Relaxed surfaces of Nb3I7 (Cmce)

Miller indices refer to the conventional cell with roughly a = 14.9 Å, b = 14.3 Å, c = 12.5 Å. A slab's termination, or an adsorbate's site, needn't be the most stable one. Unless it was free, the lattice is the bulk crystal's, which may come from another functional.

A (010) slab with CO added as an adsorbate (1 C, 56 I, 24 Nb and 1 O atoms), relaxed in r2SCAN+rVV10 with the first 40 atoms held:
82
Lattice="12.6525 0 0 0 15.1447 0 0 0 28.7373" pbc="T T F"
I 0.166 1.878 6.127
I 6.161 5.694 6.127
I 6.161 9.451 6.127
I 0.166 13.266 6.127
I 3.163 3.786 7.379
I 3.163 11.359 7.379
I 3.347 0 7.468
I 2.979 7.572 7.468
Nb 11.754 0 7.97
Nb 7.225 7.572 7.97
I 9.612 1.851 8.063
I 9.366 5.721 8.063
I 9.366 9.424 8.063
I 9.612 13.294 8.063
Nb 1.363 1.595 8.651
Nb 4.964 5.977 8.651
Nb 4.964 9.168 8.651
Nb 1.363 13.55 8.651
I 6.325 3.663 9.476
I 0.001 3.909 9.476
I 0.001 11.236 9.476
I 6.325 11.482 9.476
Nb 11.29 1.595 10.282
Nb 7.689 5.977 10.282
Nb 7.689 9.168 10.282
Nb 11.29 13.549 10.282
I 3.026 1.856 10.869
I 3.3 5.717 10.869
I 3.3 9.428 10.869
I 3.026 13.289 10.869
Nb 0.899 0 10.965
Nb 5.428 7.572 10.965
I 9.292 0 11.458
I 9.687 7.572 11.458
I 9.489 3.786 11.559
I 9.489 11.359 11.559
I 12.48 1.86 12.807
I 6.499 5.712 12.807
I 6.499 9.433 12.807
I 12.48 13.284 12.807
I 6.147 1.861 13.407
I 0.181 5.7 13.419
I 0.178 9.444 13.419
I 6.144 13.284 13.406
I 3.152 3.794 14.668
I 3.146 11.355 14.667
I 2.958 0.002 14.755
I 3.344 7.574 14.789
Nb 7.217 -0.001 15.248
Nb 11.707 7.571 15.197
I 9.346 1.852 15.346
I 9.343 13.288 15.345
I 9.614 5.704 15.367
I 9.611 9.435 15.368
Nb 4.955 1.596 15.93
Nb 4.952 13.55 15.93
Nb 1.333 6.011 15.975
Nb 1.331 9.134 15.976
I 6.324 3.906 16.732
I 6.318 11.238 16.73
I 12.651 3.679 16.76
I 12.645 11.464 16.761
Nb 7.682 1.593 17.562
Nb 11.317 6.009 17.569
Nb 11.315 9.132 17.569
Nb 7.68 13.548 17.562
I 3.084 5.662 18.117
I 3.08 9.485 18.117
I 3.273 13.303 18.15
Nb 5.421 -0.001 18.241
I 3.276 1.844 18.151
Nb 1.019 7.572 18.483
I 9.665 15.141 18.746
I 9.47 3.789 18.827
I 9.315 7.569 18.758
I 9.463 11.348 18.827
I 6.483 1.877 20.086
I 12.405 5.618 20.123
I 12.402 9.523 20.123
I 6.48 13.264 20.085
C 2.132 7.573 20.34
O 2.718 7.573 21.314

A (010) slab with CO added as an adsorbate (1 C, 56 I, 24 Nb and 1 O atoms), relaxed in r2SCAN+rVV10 with the first 40 atoms held:
82
Lattice="12.6525 0 0 0 15.1447 0 0 0 28.7373" pbc="T T F"
I 0.166 1.878 6.127
I 6.161 5.694 6.127
I 6.161 9.451 6.127
I 0.166 13.266 6.127
I 3.163 3.786 7.379
I 3.163 11.359 7.379
I 3.347 0 7.468
I 2.979 7.572 7.468
Nb 11.754 0 7.97
Nb 7.225 7.572 7.97
I 9.612 1.851 8.063
I 9.366 5.721 8.063
I 9.366 9.424 8.063
I 9.612 13.294 8.063
Nb 1.363 1.595 8.651
Nb 4.964 5.977 8.651
Nb 4.964 9.168 8.651
Nb 1.363 13.55 8.651
I 6.325 3.663 9.476
I 0.001 3.909 9.476
I 0.001 11.236 9.476
I 6.325 11.482 9.476
Nb 11.29 1.595 10.282
Nb 7.689 5.977 10.282
Nb 7.689 9.168 10.282
Nb 11.29 13.549 10.282
I 3.026 1.856 10.869
I 3.3 5.717 10.869
I 3.3 9.428 10.869
I 3.026 13.289 10.869
Nb 0.899 0 10.965
Nb 5.428 7.572 10.965
I 9.292 0 11.458
I 9.687 7.572 11.458
I 9.489 3.786 11.559
I 9.489 11.359 11.559
I 12.48 1.86 12.807
I 6.499 5.712 12.807
I 6.499 9.433 12.807
I 12.48 13.284 12.807
I 6.151 1.86 13.431
I 0.173 5.712 13.429
I 0.174 9.432 13.429
I 6.152 13.284 13.432
I 3.161 3.786 14.679
I 3.162 11.358 14.679
I 2.964 0 14.782
I 3.36 7.572 14.784
Nb 7.223 0.001 15.273
Nb 11.753 7.573 15.27
I 9.35 1.857 15.367
I 9.626 5.717 15.363
I 9.627 9.43 15.363
I 9.351 13.29 15.369
Nb 4.962 1.596 15.956
Nb 1.36 5.976 15.956
Nb 1.361 9.168 15.955
Nb 4.962 13.549 15.957
I 12.648 3.663 16.76
I 6.325 3.91 16.76
I 6.326 11.236 16.762
I 12.65 11.482 16.76
Nb 7.688 1.597 17.586
Nb 11.285 5.977 17.584
Nb 11.287 9.169 17.583
Nb 7.688 13.551 17.587
I 3.285 1.852 18.176
I 3.034 5.721 18.178
I 3.034 9.424 18.178
I 3.286 13.294 18.177
Nb 5.427 0.001 18.268
Nb 0.893 7.572 18.267
I 9.673 0.002 18.769
I 9.295 7.573 18.756
I 9.485 3.79 18.857
I 9.487 11.358 18.858
I 6.492 1.88 20.11
I 12.478 5.694 20.109
I 12.479 9.448 20.109
I 6.492 13.269 20.111
C 9.635 6.97 22.468
O 10.115 7.919 22.844

A (010) slab (56 I and 24 Nb atoms), relaxed in HSE06+D4 with the first 40 atoms held:
80
Lattice="12.6525 0 0 0 15.1447 0 0 0 28.7373" pbc="T T F"
I 0.166 1.878 6.127
I 6.161 5.694 6.127
I 6.161 9.451 6.127
I 0.166 13.266 6.127
I 3.163 3.786 7.379
I 3.163 11.359 7.379
I 3.347 0 7.468
I 2.979 7.572 7.468
Nb 11.754 0 7.97
Nb 7.225 7.572 7.97
I 9.612 1.851 8.063
I 9.366 5.721 8.063
I 9.366 9.424 8.063
I 9.612 13.294 8.063
Nb 1.363 1.595 8.651
Nb 4.964 5.977 8.651
Nb 4.964 9.168 8.651
Nb 1.363 13.55 8.651
I 6.325 3.663 9.476
I 0.001 3.909 9.476
I 0.001 11.236 9.476
I 6.325 11.482 9.476
Nb 11.29 1.595 10.282
Nb 7.689 5.977 10.282
Nb 7.689 9.168 10.282
Nb 11.29 13.549 10.282
I 3.026 1.856 10.869
I 3.3 5.717 10.869
I 3.3 9.428 10.869
I 3.026 13.289 10.869
Nb 0.899 0 10.965
Nb 5.428 7.572 10.965
I 9.292 0 11.458
I 9.687 7.572 11.458
I 9.489 3.786 11.559
I 9.489 11.359 11.559
I 12.48 1.86 12.807
I 6.499 5.712 12.807
I 6.499 9.433 12.807
I 12.48 13.284 12.807
I 6.124 1.849 13.418
I 0.202 5.723 13.418
I 0.202 9.422 13.418
I 6.124 13.295 13.418
I 3.163 3.786 14.694
I 3.163 11.359 14.694
I 2.983 0 14.778
I 3.343 7.572 14.778
Nb 7.214 0 15.222
Nb 11.765 7.572 15.222
I 9.317 1.846 15.302
I 9.662 5.726 15.302
I 9.662 9.419 15.302
I 9.317 13.298 15.302
Nb 4.97 1.581 15.929
Nb 1.356 5.992 15.929
Nb 1.356 9.153 15.929
Nb 4.97 13.564 15.929
I 0.001 3.695 16.714
I 6.326 3.877 16.714
I 6.326 11.267 16.714
I 0.001 11.45 16.714
Nb 7.688 1.583 17.514
Nb 11.291 5.99 17.514
Nb 11.291 9.155 17.514
Nb 7.688 13.562 17.514
I 3.326 1.843 18.141
I 3 5.73 18.141
I 3 9.415 18.141
I 3.326 13.302 18.141
Nb 5.446 0 18.223
Nb 0.88 7.572 18.223
I 9.666 0 18.668
I 9.489 3.786 18.731
I 9.313 7.572 18.668
I 9.489 11.359 18.731
I 6.532 1.865 20.027
I 12.447 5.707 20.027
I 12.447 9.438 20.027
I 6.532 13.279 20.027

A (010) slab with CO added as an adsorbate (1 C, 56 I, 24 Nb and 1 O atoms), relaxed in HSE06+D4 with the first 40 atoms held:
82
Lattice="12.6525 0 0 0 15.1447 0 0 0 28.7373" pbc="T T F"
I 0.166 1.878 6.127
I 6.161 5.694 6.127
I 6.161 9.451 6.127
I 0.166 13.266 6.127
I 3.163 3.786 7.379
I 3.163 11.359 7.379
I 3.347 0 7.468
I 2.979 7.572 7.468
Nb 11.754 0 7.97
Nb 7.225 7.572 7.97
I 9.612 1.851 8.063
I 9.366 5.721 8.063
I 9.366 9.424 8.063
I 9.612 13.294 8.063
Nb 1.363 1.595 8.651
Nb 4.964 5.977 8.651
Nb 4.964 9.168 8.651
Nb 1.363 13.55 8.651
I 6.325 3.663 9.476
I 0.001 3.909 9.476
I 0.001 11.236 9.476
I 6.325 11.482 9.476
Nb 11.29 1.595 10.282
Nb 7.689 5.977 10.282
Nb 7.689 9.168 10.282
Nb 11.29 13.549 10.282
I 3.026 1.856 10.869
I 3.3 5.717 10.869
I 3.3 9.428 10.869
I 3.026 13.289 10.869
Nb 0.899 0 10.965
Nb 5.428 7.572 10.965
I 9.292 0 11.458
I 9.687 7.572 11.458
I 9.489 3.786 11.559
I 9.489 11.359 11.559
I 12.48 1.86 12.807
I 6.499 5.712 12.807
I 6.499 9.433 12.807
I 12.48 13.284 12.807
I 6.106 1.851 13.369
I 0.216 5.709 13.377
I 0.218 9.436 13.376
I 6.109 13.294 13.37
I 2.965 -0.001 14.74
I 3.147 3.791 14.659
I 3.152 11.353 14.659
I 3.332 7.571 14.769
Nb 11.721 7.574 15.109
Nb 7.2 0.001 15.168
I 9.303 1.849 15.252
I 9.648 5.716 15.271
I 9.651 9.434 15.27
I 9.306 13.302 15.253
Nb 4.956 1.582 15.883
Nb 1.323 6.027 15.924
Nb 1.325 9.118 15.924
Nb 4.958 13.564 15.883
I 12.645 3.711 16.686
I 6.316 3.878 16.66
I 6.32 11.269 16.662
I 12.649 11.436 16.685
Nb 7.675 1.583 17.462
Nb 11.318 6.03 17.464
Nb 11.32 9.12 17.464
Nb 7.677 13.565 17.463
I 3.313 1.837 18.1
I 3.038 5.668 18.064
I 3.041 9.476 18.063
I 3.315 13.307 18.101
Nb 5.437 0.001 18.176
Nb 0.992 7.573 18.404
I 9.66 0.004 18.615
I 9.316 7.576 18.621
I 9.465 3.798 18.682
I 9.47 11.354 18.683
I 6.524 1.868 19.98
I 12.36 5.639 20.009
I 12.363 9.509 20.008
I 6.526 13.28 19.98
C 2.085 7.572 20.278
O 2.653 7.572 21.254
